Relaxed crystal structures

In2Sb2C4N2H16S7 (C2/c), relaxed in r2SCAN+rVV10:
{"group": "C2/c", "cell": {"a": 19.385, "b": 6.974, "c": 16.691, "beta": 123.78}, "sites": [["N", "8f", 0.1914, 0.0756, 0.3499], ["H", "8f", 0.1303, 0.0625, 0.3291], ["H", "8f", 0.1623, 0.1457, 0.212], ["H", "8f", 0.166, 0.3446, 0.2821], ["H", "8f", 0.181, 0.1812, 0.7788], ["H", "8f", 0.2224, 0.2052, 0.9044], ["H", "8f", 0.2253, 0.1283, 0.419], ["H", "8f", 0.2146, 0.3937, 0.132], ["H", "8f", 0.2601, 0.2331, 0.3103], ["In", "8f", 0.0451, 0.2685, 0.8933], ["Sb", "8f", 0.0353, 0.2332, 0.4514], ["C", "8f", 0.1952, 0.2102, 0.2835], ["C", "8f", 0.2223, 0.1188, 0.8501], ["S", "4e", 0, 0.9298, 0.25], ["S", "8f", 0.0795, 0.3649, 0.6096], ["S", "8f", 0.124, 0.4325, 0.4222], ["S", "8f", 0.1349, 0.0341, 0.0211]]}

Ga2Sb2C4N2H16Se7 (C2/c), relaxed in r2SCAN+rVV10:
{"group": "C2/c", "cell": {"a": 19.661, "b": 7.018, "c": 16.772, "beta": 122.96}, "sites": [["N", "8f", 0.1936, 0.0747, 0.3516], ["H", "8f", 0.1338, 0.0631, 0.3319], ["H", "8f", 0.1661, 0.1378, 0.2147], ["H", "8f", 0.1694, 0.3392, 0.2822], ["H", "8f", 0.184, 0.1831, 0.7835], ["H", "8f", 0.2224, 0.2025, 0.9073], ["H", "8f", 0.2262, 0.1293, 0.4192], ["H", "8f", 0.2141, 0.3912, 0.1286], ["H", "8f", 0.2616, 0.2259, 0.3104], ["Ga", "8f", 0.0436, 0.2663, 0.8893], ["Sb", "8f", 0.0255, 0.2395, 0.4439], ["C", "8f", 0.198, 0.2046, 0.2847], ["C", "8f", 0.2238, 0.1196, 0.8534], ["Se", "4e", 0, 0.9235, 0.25], ["Se", "8f", 0.0763, 0.3621, 0.6136], ["Se", "8f", 0.1196, 0.4458, 0.4138], ["Se", "8f", 0.1281, 0.0467, 0.0156]]}

Al2C4As2N2H16S7 (C2/c), relaxed in r2SCAN+rVV10:
{"group": "C2/c", "cell": {"a": 19.091, "b": 6.519, "c": 16.258, "beta": 122.36}, "sites": [["N", "8f", 0.183, 0.0752, 0.3444], ["H", "8f", 0.1206, 0.0467, 0.3176], ["H", "8f", 0.1634, 0.1472, 0.2077], ["H", "8f", 0.1543, 0.3578, 0.2715], ["H", "8f", 0.1889, 0.2017, 0.7838], ["H", "8f", 0.2214, 0.2151, 0.9091], ["H", "8f", 0.2069, 0.1399, 0.4116], ["H", "8f", 0.2125, 0.4019, 0.1234], ["H", "8f", 0.2546, 0.2571, 0.3103], ["Al", "8f", 0.0379, 0.2713, 0.8903], ["As", "8f", 0.0359, 0.2296, 0.4555], ["C", "8f", 0.1894, 0.2204, 0.2786], ["C", "8f", 0.2235, 0.1248, 0.8541], ["S", "4e", 0, 0.8904, 0.25], ["S", "8f", 0.0766, 0.3441, 0.607], ["S", "8f", 0.1126, 0.4379, 0.4207], ["S", "8f", 0.1236, 0.0443, 0.0063]]}

In2C4As2N2H16Se7 (C2/c), relaxed in r2SCAN+rVV10:
{"group": "C2/c", "cell": {"a": 19.857, "b": 7.036, "c": 17.075, "beta": 123.44}, "sites": [["N", "8f", 0.194, 0.0739, 0.3521], ["H", "8f", 0.1379, 0.0678, 0.3429], ["H", "8f", 0.1444, 0.1377, 0.2103], ["H", "8f", 0.1668, 0.3388, 0.2847], ["H", "8f", 0.1751, 0.1822, 0.78], ["H", "8f", 0.2213, 0.2051, 0.904], ["H", "8f", 0.2345, 0.128, 0.418], ["H", "8f", 0.2212, 0.383, 0.1393], ["H", "8f", 0.247, 0.2105, 0.2899], ["In", "8f", 0.0407, 0.2675, 0.8933], ["As", "8f", 0.0452, 0.2355, 0.4636], ["C", "8f", 0.1876, 0.1999, 0.2787], ["C", "8f", 0.2191, 0.1224, 0.8487], ["Se", "4e", 0, 0.9434, 0.25], ["Se", "8f", 0.0861, 0.3801, 0.6112], ["Se", "8f", 0.1246, 0.4244, 0.4242], ["Se", "8f", 0.1354, 0.0327, 0.0279]]}

Ga2C4As2N2H16Se7 (C2/c), relaxed in r2SCAN+rVV10:
{"group": "C2/c", "cell": {"a": 19.519, "b": 6.838, "c": 16.792, "beta": 122.71}, "sites": [["N", "8f", 0.1927, 0.0739, 0.3519], ["H", "8f", 0.1345, 0.0622, 0.3387], ["H", "8f", 0.1517, 0.1326, 0.2101], ["H", "8f", 0.1632, 0.3422, 0.2798], ["H", "8f", 0.1805, 0.1921, 0.784], ["H", "8f", 0.2234, 0.209, 0.9086], ["H", "8f", 0.2294, 0.1337, 0.4181], ["H", "8f", 0.2164, 0.3847, 0.1331], ["H", "8f", 0.2515, 0.2224, 0.2959], ["Ga", "8f", 0.039, 0.2685, 0.8894], ["As", "8f", 0.036, 0.2363, 0.4565], ["C", "8f", 0.1896, 0.2027, 0.2789], ["C", "8f", 0.2223, 0.1258, 0.8527], ["Se", "4e", 0, 0.9185, 0.25], ["Se", "8f", 0.0803, 0.3637, 0.6107], ["Se", "8f", 0.1177, 0.4363, 0.4193], ["Se", "8f", 0.1267, 0.0431, 0.0145]]}

In2Sb2C4N2H16Se7 (C2/c), relaxed in r2SCAN+rVV10:
{"group": "C2/c", "cell": {"a": 19.927, "b": 7.222, "c": 17.129, "beta": 123.76}, "sites": [["N", "8f", 0.1959, 0.0753, 0.3526], ["H", "8f", 0.1385, 0.0696, 0.3395], ["H", "8f", 0.1553, 0.1389, 0.2134], ["H", "8f", 0.1705, 0.3343, 0.2859], ["H", "8f", 0.1777, 0.1736, 0.7803], ["H", "8f", 0.2226, 0.1973, 0.9039], ["H", "8f", 0.2345, 0.1256, 0.4197], ["H", "8f", 0.2186, 0.3895, 0.137], ["H", "8f", 0.2555, 0.2145, 0.3005], ["In", "8f", 0.0453, 0.2657, 0.8925], ["Sb", "8f", 0.0345, 0.2378, 0.452], ["C", "8f", 0.1941, 0.2005, 0.2828], ["C", "8f", 0.2212, 0.1159, 0.8495], ["Se", "4e", 0, 0.947, 0.25], ["Se", "8f", 0.0824, 0.3774, 0.6145], ["Se", "8f", 0.1264, 0.4327, 0.4194], ["Se", "8f", 0.1362, 0.0371, 0.0281]]}

In2C4As2N2H16S7 (C2/c), relaxed in r2SCAN+rVV10:
{"group": "C2/c", "cell": {"a": 19.334, "b": 6.775, "c": 16.622, "beta": 123.53}, "sites": [["N", "8f", 0.1883, 0.0753, 0.3485], ["H", "8f", 0.128, 0.0587, 0.3309], ["H", "8f", 0.1505, 0.1436, 0.2065], ["H", "8f", 0.1585, 0.3497, 0.2784], ["H", "8f", 0.1795, 0.19, 0.7789], ["H", "8f", 0.2216, 0.2114, 0.9051], ["H", "8f", 0.2233, 0.134, 0.4167], ["H", "8f", 0.2167, 0.3917, 0.1334], ["H", "8f", 0.2505, 0.2358, 0.2991], ["In", "8f", 0.0405, 0.2722, 0.895], ["As", "8f", 0.0463, 0.2279, 0.4631], ["C", "8f", 0.1869, 0.2115, 0.2778], ["C", "8f", 0.2206, 0.1234, 0.8497], ["S", "4e", 0, 0.9218, 0.25], ["S", "8f", 0.0841, 0.3636, 0.6066], ["S", "8f", 0.1218, 0.4217, 0.4269], ["S", "8f", 0.1349, 0.031, 0.0214]]}

Ga2C4As2N2H16S7 (C2/c), relaxed in r2SCAN+rVV10:
{"group": "C2/c", "cell": {"a": 19.125, "b": 6.54, "c": 16.239, "beta": 122.42}, "sites": [["N", "8f", 0.183, 0.0718, 0.3443], ["H", "8f", 0.1205, 0.0433, 0.317], ["H", "8f", 0.1637, 0.1429, 0.2075], ["H", "8f", 0.1546, 0.3533, 0.2712], ["H", "8f", 0.189, 0.2048, 0.7841], ["H", "8f", 0.2209, 0.2175, 0.9094], ["H", "8f", 0.2068, 0.1363, 0.4116], ["H", "8f", 0.2126, 0.3982, 0.1226], ["H", "8f", 0.2548, 0.2523, 0.3104], ["Ga", "8f", 0.0381, 0.2736, 0.8905], ["As", "8f", 0.0363, 0.2281, 0.4558], ["C", "8f", 0.1896, 0.216, 0.2785], ["C", "8f", 0.2233, 0.1279, 0.8545], ["S", "4e", 0, 0.8964, 0.25], ["S", "8f", 0.0773, 0.347, 0.6067], ["S", "8f", 0.1129, 0.4338, 0.4207], ["S", "8f", 0.1244, 0.0428, 0.0073]]}

Ga2Sb2C4N2H16S7 (C2/c), relaxed in r2SCAN+rVV10:
{"group": "C2/c", "cell": {"a": 19.197, "b": 6.731, "c": 16.257, "beta": 122.75}, "sites": [["N", "8f", 0.1868, 0.0727, 0.3469], ["H", "8f", 0.1237, 0.0516, 0.3169], ["H", "8f", 0.1749, 0.1457, 0.2144], ["H", "8f", 0.166, 0.3506, 0.2783], ["H", "8f", 0.1887, 0.1957, 0.7834], ["H", "8f", 0.2195, 0.2131, 0.9083], ["H", "8f", 0.2105, 0.1302, 0.4153], ["H", "8f", 0.2115, 0.3945, 0.1203], ["H", "8f", 0.2653, 0.242, 0.322], ["Ga", "8f", 0.0425, 0.2685, 0.8893], ["Sb", "8f", 0.0251, 0.2358, 0.4427], ["C", "8f", 0.1992, 0.2137, 0.2858], ["C", "8f", 0.2238, 0.1253, 0.8551], ["S", "4e", 0, 0.9072, 0.25], ["S", "8f", 0.0727, 0.3507, 0.6091], ["S", "8f", 0.1155, 0.4464, 0.4152], ["S", "8f", 0.125, 0.0445, 0.0081]]}
